Relaxed surfaces of GaIn4N5 (P21)

Miller indices refer to the conventional cell with roughly a = 6.0 Å, b = 11.3 Å, c = 9.2 Å, beta = 109.1°. A slab's termination, or an adsorbate's site, needn't be the most stable one. Unless it was free, the lattice is the bulk crystal's, which may come from another functional.

A (001) slab (8 Ga, 32 In and 40 N atoms), relaxed in r2SCAN:
80
Lattice="6.0021 0 0 0 11.2629 0 0 0 30.1696" pbc="T T F"
N 0.036 7.727 7.139
N 3.924 10.589 7.182
N 0.159 2.201 7.27
N 2.077 4.736 7.319
In 5.804 0.177 7.427
In 0.242 5.691 7.427
In 4.159 8.549 7.4
Ga 1.816 2.938 7.643
N 2.971 2.158 8.949
In 5.014 2.831 8.992
In 3.047 5.589 9.018
N 2.987 7.745 9.001
In 0.96 8.435 8.973
In 2.944 11.253 8.968
N 5.098 4.968 9.141
N 0.899 10.587 9.117
N 0.008 7.571 10.737
N 4.119 10.597 10.711
Ga 5.968 11.249 10.741
N 5.965 1.942 10.754
In 1.94 2.804 10.779
N 1.867 4.972 10.774
Ga 0.015 5.617 10.762
In 4.035 8.436 10.786
N 5.05 4.957 12.335
N 0.905 10.598 12.333
In 2.985 11.196 12.45
N 2.975 2.093 12.507
In 5.002 2.799 12.483
In 3.002 5.662 12.475
In 0.949 8.436 12.466
N 3.03 7.834 12.607
N 2.011 4.958 14.248
In 5.968 5.615 14.185
N 5.828 7.784 14.2
Ga 3.98 8.449 14.221
N 3.964 10.414 14.221
In 5.953 11.259 14.17
N 5.935 2.164 14.339
In 2.002 2.81 14.282
N 3.068 7.795 15.831
Ga 5.023 2.818 15.949
N 5.039 4.782 15.949
In 0.999 8.442 15.887
N 0.99 10.589 15.922
N 3.176 2.153 15.97
In 3.05 5.627 16
In 3.035 11.246 15.984
N 5.973 2.202 17.562
In 6.001 0.03 17.695
In 2.052 2.804 17.703
In 0.016 5.564 17.72
N 0.026 7.724 17.662
In 4.001 8.43 17.686
N 2.096 4.966 17.837
N 3.954 10.588 17.834
N 2.993 1.94 19.433
In 4.969 2.804 19.384
Ga 3.035 5.618 19.429
N 3.038 7.574 19.416
In 1.061 8.436 19.391
N 1.134 10.603 19.396
Ga 2.986 11.248 19.408
N 4.885 4.965 19.458
N 3.905 10.599 21.029
N 2.102 4.955 21.053
N 0.014 2.114 21.169
In 2.041 2.803 21.197
In 0.057 5.622 21.201
N 0.03 7.789 21.221
In 3.989 8.462 21.177
In 5.956 11.221 21.152
Ga 1.185 8.569 22.527
In 2.759 0.059 22.742
In 3.199 5.808 22.743
In 4.844 2.917 22.77
N 2.842 7.833 22.9
N 0.924 10.367 22.85
N 2.965 2.095 23.031
N 5.079 4.958 22.988
